Relaxed crystal structures

Cs2MoBr2Cl4 (I4/mmm), relaxed in r2SCAN+U+rVV10:
{"group": "I4/mmm", "cell": {"a": 7.323, "c": 10.455}, "sites": [["Cs", "4d", 0, 0.5, 0.25], ["Mo", "2a", 0, 0, 0], ["Br", "4e", 0, 0, 0.248], ["Cl", "8h", 0.2305, 0.2305, 0]]}

CsMoCl4 (Cmcm), relaxed in r2SCAN+U+rVV10:
{"group": "Cmcm", "cell": {"a": 5.027, "b": 15.473, "c": 9.653}, "sites": [["Mo", "4a", 0, 0, 0], ["Cl", "4b", 0.5, 0, 0], ["Cl", "4c", 0, 0.0443, 0.25], ["Cl", "8f", 0, 0.1542, 0.9527], ["Cs", "4c", 0, 0.2775, 0.25]]}

MoCl3 (C2/m), relaxed in HSE06:
{"group": "C2/m", "cell": {"a": 6.189, "b": 10.718, "c": 7.045, "beta": 106.42}, "sites": [["Mo", "4g", 0, 0.1666, 0], ["Cl", "4i", 0.2164, 0, 0.2074], ["Cl", "8j", 0.2418, 0.3249, 0.2073]]}

CsMoCl3 (C2/c), relaxed in r2SCAN+U+rVV10:
{"group": "C2/c", "cell": {"a": 7.436, "b": 12.275, "c": 6.518, "beta": 87.89}, "sites": [["Mo", "4a", 0, 0, 0], ["Cs", "4e", 0, 0.6627, 0.25], ["Cl", "4e", 0, 0.1577, 0.25], ["Cl", "8f", 0.2581, 0.9114, 0.3071]]}

Mo2Br3Cl3 (Amm2), relaxed in r2SCAN+U+rVV10:
{"group": "Amm2", "cell": {"a": 6.305, "b": 11.06, "c": 6.393}, "sites": [["Mo", "4c", 0.2514, 0, 0], ["Cl", "2a", 0, 0, 0.2997], ["Br", "4d", 0, 0.1621, 0.8374], ["Br", "2b", 0.5, 0, 0.6741], ["Cl", "4e", 0.5, 0.1508, 0.1506]]}

Cs3Mo2Br3Cl6 (R3m), relaxed in r2SCAN+U+rVV10:
{"group": "R3m", "cell": {"a": 7.346, "c": 27.492}, "sites": [["Cs", "3a", 0, 0, 0.996], ["Cs", "3a", 0, 0, 0.2382], ["Cs", "3a", 0, 0, 0.7846], ["Mo", "3a", 0, 0, 0.3923], ["Mo", "3a", 0, 0, 0.5141], ["Cl", "9b", 0.159, 0.841, 0.3445], ["Br", "9b", 0.8345, 0.1655, 0.453], ["Cl", "9b", 0.1619, 0.8381, 0.56]]}
